Relaxed surfaces of NaMnCrF6 (P321)

Miller indices refer to the conventional cell with roughly a = 9.0 Å, c = 5.0 Å. A slab's termination, or an adsorbate's site, needn't be the most stable one. Unless it was free, the lattice is the bulk crystal's, which may come from another functional.

A (0001) slab (9 Cr, 54 F, 9 Mn and 9 Na atoms, net moment 54 μB), relaxed in r2SCAN+U with the first 36 atoms held:
81
Lattice="8.9878 0 0 -4.4939 7.7837 0 0 0 29.4473" pbc="T T F"
F -0.032 1.565 12.072
F -3.123 7.029 12.072
F 3.154 6.974 12.072
F 3.12 1.75 12.424
F 5.912 1.827 12.424
F 1.251 4.199 12.393
F 4.45 4.207 12.424
F -1.483 4.601 12.393
F 0.233 6.768 12.393
Cr 0 5.189 13.448
Mn 6.304 0 13.46
Mn 1.342 2.324 13.46
Cr 4.494 2.595 13.472
Mn -3.152 5.459 13.46
F 4.726 1.016 14.527
F 3.011 3.182 14.527
F -0.044 3.577 14.497
F 5.745 3.585 14.527
F -1.374 6.034 14.497
F 1.419 5.957 14.497
F 1.371 0.755 14.849
F 7.648 0.81 14.849
F 4.462 6.219 14.849
Cr 0 0 15.952
Na 3.325 0 15.952
Na -1.662 2.879 15.952
Na 2.832 4.904 15.952
F -0.032 1.565 17.055
F -3.123 7.029 17.055
F 3.154 6.974 17.055
F 3.12 1.75 17.406
F 5.912 1.827 17.406
F 1.251 4.199 17.376
F 4.45 4.207 17.406
F -1.483 4.601 17.376
F 0.233 6.768 17.376
F 1.181 4.113 7.41
F -1.522 4.704 7.41
F 0.341 6.75 7.41
F 3.095 1.757 7.617
F 5.919 1.802 7.617
F 4.468 4.225 7.617
Cr 0 5.189 8.415
Mn 6.128 0.018 8.592
Mn 1.445 2.468 8.592
Cr 4.494 2.595 8.597
Mn 5.908 5.298 8.592
F -0.095 3.57 9.509
F 1.45 5.916 9.509
F -1.355 6.081 9.509
F 4.678 1.022 9.705
F 3.04 3.221 9.705
F 5.764 3.54 9.705
F 1.333 0.782 9.834
F 7.645 0.763 9.834
F 4.505 6.239 9.834
Cr 0 0 10.959
Na -1.619 2.85 11.01
Na 2.835 4.956 11.01
Na -1.216 7.761 11.01
Mn 1.333 2.312 18.446
Cr 0 5.189 18.419
Mn -3.158 5.473 18.446
Mn 1.825 7.782 18.446
Cr 4.494 2.595 18.456
F 4.706 1.029 19.548
F 3.032 3.194 19.548
F -0.018 3.606 19.502
F 5.744 3.561 19.548
F -1.362 5.996 19.502
F 1.38 5.965 19.502
F 1.375 0.776 19.772
F 7.628 0.803 19.772
F 4.479 6.204 19.772
Na -1.578 2.763 20.831
Na 2.89 5.036 20.831
Na -1.312 7.769 20.831
Cr 0 0 20.983
F -0.102 1.602 21.928
F 3.158 6.894 21.928
F -3.056 7.071 21.928

A (03-32) slab (18 Cr, 108 F, 18 Mn and 18 Na atoms, net moment 108 μB), relaxed in r2SCAN+U:
162
Lattice="8.9878 0 0 0 21.5824 0 0 0 26.4705" pbc="T T F"
F 5.927 6.655 7.548
F 6.172 21.332 7.626
F 7.068 15.66 8.053
F 4.27 1.513 8.342
F 4.532 8.834 8.323
F 7.274 2.296 8.433
F 7.768 8.845 8.416
F 0.655 1.638 8.513
F 7.803 4.892 8.721
Cr 4.53 7.06 8.722
Na 6.382 17.649 8.744
Mn 7.84 0.2 8.79
Na 5.338 3.343 8.819
Cr 8.829 3.31 8.819
Na 6.203 10.433 8.751
F 1.409 4.328 8.89
F 4.141 5.172 8.907
Mn 7.592 6.997 8.86
F 5.041 12.671 8.938
Mn 6.729 13.982 8.934
Cr 4.761 21.416 8.898
F 7.721 12.112 9.014
F 4.472 16.514 8.998
F 1.551 12.248 9.087
F 7.826 19.641 9.138
F 4.771 19.539 9.209
F 1.528 19.269 9.451
F 2.924 7.187 9.767
F 8.759 14.215 9.993
F 6.095 0.299 10.106
F 5.793 7.041 10.078
Mn 3.329 12.65 10.114
Na 1.678 9.04 10.211
F 3.339 21.384 10.158
F 0.126 7.094 10.302
Cr 0.114 12.382 10.338
Mn 2.598 5.161 10.416
F 3.137 14.702 10.449
F 0.093 21.431 10.406
F 8.851 3.015 10.638
F 5.882 14.793 10.642
Cr 0.061 19.507 10.621
Na 1.764 1.303 10.665
F 3.297 10.513 10.667
Na 1.134 15.805 10.742
Mn 3.23 19.261 10.725
F 0.141 10.487 10.763
Cr 4.455 16.046 10.774
F 3.11 3.116 10.936
F 8.735 17.638 10.885
F 5.871 3.263 11.006
F 5.982 10.163 10.97
F 2.998 17.269 11.098
F 5.744 17.471 11.055
F 1.533 12.743 11.56
F 7.75 12.414 11.733
F 4.182 5.195 11.918
F 7.574 5.569 11.95
F 4.576 12.384 11.87
F 1.442 19.604 11.949
F 7.631 19.687 11.93
F 1.28 5.424 11.999
Cr 4.509 10.504 12.142
Cr 8.985 6.858 12.203
Cr 4.451 3.339 12.299
Mn 7.587 3.525 12.272
Na 5.661 6.915 12.335
F 7.656 8.197 12.349
Mn 7.662 10.343 12.295
Na 6.182 21.404 12.28
F 1.395 8.129 12.397
F 4.464 19.819 12.385
F 4.245 8.617 12.476
Mn 7.201 17.656 12.488
F 4.52 1.442 12.649
Na 6.191 13.834 12.696
F 4.523 15.639 12.675
F 7.635 1.433 12.786
F 1.385 1.088 12.926
F 1.385 15.721 12.99
F 7.596 15.654 13.025
F 3.102 10.668 13.446
F 5.879 3.651 13.545
F 5.879 10.601 13.481
F 3.141 3.306 13.685
F 0.026 3.298 13.822
F 0.029 10.683 13.795
Na 1.697 12.488 13.774
Mn 2.707 8.666 13.983
F 8.739 17.705 13.995
F 8.958 6.502 14.085
F 3.162 18.124 14.122
F 5.889 18.192 14.073
Na 1.167 19.406 14.136
Mn 3.093 1.214 14.199
Cr 8.945 1.4 14.171
Na 1.688 4.917 14.19
Mn 3.168 15.978 14.175
Cr 0.015 15.818 14.329
Cr 4.491 19.464 14.267
F 3.137 6.635 14.541
F 5.936 6.717 14.521
F 3.08 20.753 14.521
F 5.774 20.898 14.472
F 0.082 13.937 14.6
F 8.676 21.126 14.552
F 3.256 13.907 14.737
F 6.027 13.579 14.911
F 1.25 8.851 15.415
F 7.492 9.053 15.372
F 1.377 1.476 15.465
F 7.604 1.624 15.535
F 1.488 16.158 15.501
F 4.241 8.684 15.586
Mn 7.724 7.06 15.746
Cr 8.948 10.275 15.697
Na 5.628 10.516 15.728
F 4.635 15.834 15.708
F 4.357 1.725 15.832
Na 6.258 3.437 15.806
Cr 4.555 6.814 15.849
F 1.388 11.529 15.829
F 7.791 15.809 15.803
F 7.631 11.619 16.022
F 4.587 4.89 16.065
Cr 4.608 13.94 16.133
Mn 7.092 21.16 16.054
F 4.62 19.227 16.168
F 7.833 4.937 16.313
Na 6.172 17.282 16.259
F 1.601 4.44 16.364
Mn 7.823 13.672 16.357
F 1.299 19.281 16.392
F 4.265 12.106 16.478
F 7.418 19.134 16.704
F 6.022 7.053 17.02
F 3.332 6.681 17.333
F 0.277 6.783 17.262
F 6.044 14.074 17.384
F 8.966 9.808 17.473
Mn 2.235 12.34 17.536
F 0.547 13.65 17.532
F 3.227 14.209 17.456
F 5.902 0.411 17.58
Cr 0.267 4.906 17.572
Mn 3.098 19.324 17.61
F 8.635 21.15 17.563
Na 0.844 1.396 17.651
Cr 4.335 1.429 17.652
Mn 3.346 4.539 17.68
Na 1.888 8.672 17.726
Na 1.709 15.889 17.72
Cr 0.036 19.261 17.748
F 3.309 21.429 17.749
F 2.78 2.443 18.037
F 5.149 3.101 17.958
F 8.763 3.226 18.129
F 0.038 17.488 18.148
F 3.274 17.477 18.054
F 2.574 10.661 18.418
F 1.679 4.99 18.845
F 1.433 19.666 18.923

A (01-11) slab (9 Cr, 54 F, 9 Mn and 9 Na atoms, net moment 54 μB), relaxed in r2SCAN+U with the first 33 atoms held:
81
Lattice="8.9878 0 0 -4.4939 9.242 0 0 0 27.4511" pbc="T T F"
F 0.032 1.963 11.393
F 3.075 6.127 11.607
F 5.868 6.062 11.648
Mn 2.684 4.03 11.719
F 3.075 1.932 11.83
F 5.868 1.997 11.789
F 0.032 6.096 12.044
Na 1.662 7.798 12.264
Mn 7.646 2.072 12.972
Cr 4.494 1.851 13.127
F 0.044 9.17 13.114
F 3.243 9.16 13.083
F 4.261 3.749 13.165
F -1.371 4.142 13.295
F 1.34 4.096 13.325
F -3.011 8.821 13.3
Cr 0 5.373 13.817
Na 5.663 5.373 13.817
F 5.977 1.925 14.333
F -1.371 6.604 14.339
F 1.34 6.65 14.309
F 0.044 1.576 14.52
F 4.261 6.996 14.468
Cr 4.494 8.895 14.506
F 3.243 1.586 14.55
Mn -1.342 8.674 14.662
Na 1.662 2.948 15.369
F 0.032 4.649 15.59
F -3.12 8.749 15.845
F 3.075 8.814 15.803
Mn 2.684 6.716 15.915
F 3.075 4.619 16.027
F 5.868 4.683 15.986
F 3.013 3.381 7.267
F -1.332 8.821 7.546
F 1.478 8.621 7.657
Mn 2.801 1.573 7.751
F 0.135 3.386 7.893
Na 1.708 5.022 8.035
F 0.049 6.564 8.819
F 3.251 6.535 8.865
Cr 0.01 8.481 8.881
F 4.412 1.166 9.038
Mn 3.074 8.65 8.961
F 7.611 1.457 9.106
F 5.972 6.105 9.122
F 1.319 1.339 9.154
Cr 0.023 2.703 9.596
Na 5.762 2.792 9.679
F 1.386 3.949 10.109
F -1.328 3.956 10.135
F 4.253 4.311 10.246
F 1.412 8.456 10.201
Cr 4.51 6.205 10.301
F 4.543 8.143 10.336
F -1.291 8.198 10.255
Mn -1.327 6.039 10.399
Na 1.653 0.272 11.202
F -0.151 8.835 16.352
Na 6.152 1.151 16.519
F 4.546 2.578 17.119
Mn -1.341 4.646 17.208
F -1.165 2.473 17.347
Cr 4.505 4.469 17.32
F 1.642 2.056 17.352
F 4.192 6.359 17.491
F 1.44 7.024 17.531
F -1.303 6.682 17.551
Na -3.398 7.981 17.943
Cr -0.085 8.059 18.15
F 5.983 4.467 18.504
F 5.224 0.493 18.642
Cr 0.267 2.183 18.58
F 0.212 4.116 18.644
F -0.13 0.41 18.742
Mn 3.399 1.805 18.684
F -1.645 9.037 18.701
F 3.303 4.049 18.761
Na 1.704 5.615 19.323
F 0.202 7.216 19.769
F 1.65 2.11 19.872

A (10-11) slab (9 Cr, 54 F, 9 Mn and 9 Na atoms, net moment 54 μB), relaxed in r2SCAN+U with the first 29 atoms held:
81
Lattice="8.9878 0 0 4.4939 9.242 0 0 0 27.2149" pbc="T T F"
Na 7.325 0.261 11.412
F 4.726 2.599 11.607
Mn 6.304 4.03 11.958
F 4.726 5.461 12.309
Na 7.325 7.798 12.504
F 10.359 5.414 12.72
F 7.648 5.461 12.69
F 3.011 0.774 12.775
F 5.745 0.435 12.992
F 8.943 0.458 13.013
Mn 1.342 2.072 13.211
Cr 4.494 1.838 13.346
F 5.912 3.05 13.816
F 3.12 3.115 13.774
F 8.956 3.46 13.971
Na 3.325 5.373 14.056
Cr 8.988 5.373 14.056
F 8.956 7.286 14.141
F 12.108 7.631 14.338
F 5.912 7.696 14.296
Cr 4.494 8.908 14.765
Mn 10.33 8.674 14.901
F 4.45 1.045 15.099
F 1.251 1.069 15.12
F 7.505 0.73 15.337
F 7.648 5.285 15.422
F 10.359 5.332 15.392
Na 7.325 2.948 15.608
F 4.726 5.285 15.803
F 4.92 0.053 7.46
Mn 6.053 1.594 8.175
F 7.747 2.722 8.273
F 5.009 3.192 8.302
Na 7.148 5.038 8.372
F 7.459 7.384 8.405
F 1.441 2.539 8.568
F 10.196 6.945 8.756
F 4.578 7.09 8.858
Cr 9 8.344 9.085
Mn 5.89 8.65 9.187
F 3.159 0.431 9.525
F 8.882 0.717 9.691
Cr 9.023 2.645 9.746
Na 3.331 2.782 9.744
F 5.872 0.285 9.763
F 8.975 4.56 9.802
F 3.15 4.975 10.15
F 5.981 5.142 10.177
Mn 10.317 5.952 10.647
Cr 4.486 6.271 10.595
F 8.812 7.492 10.799
F 7.545 2.611 11.02
F 5.7 7.704 11.041
F 11.955 7.293 11.138
F 1.293 2.611 11.191
Mn 6.33 6.738 16.154
F 4.716 8.146 16.508
Na 2.8 1.173 16.774
F 7.628 8.126 16.941
F 10.336 8.164 16.9
F 3.029 3.445 17.009
F 5.776 3.089 17.132
F 8.861 3.214 17.213
Mn 10.414 4.79 17.427
Cr 4.534 4.504 17.54
F 5.961 5.697 18.004
F 3.205 5.803 18.001
F 9.027 6.118 18.12
Na 12.239 8.06 18.19
Cr 8.999 8.042 18.338
F 4.41 0.74 18.415
F 1.313 1.226 18.487
F 7.621 1.049 18.616
Cr 8.973 2.394 18.869
Mn 5.812 2.065 18.961
F 4.592 3.697 19.282
F 10.11 3.793 19.34
F 10.442 8.094 19.51
F 7.45 3.304 19.688
Na 7.451 5.588 19.65
F 7.738 7.757 19.666
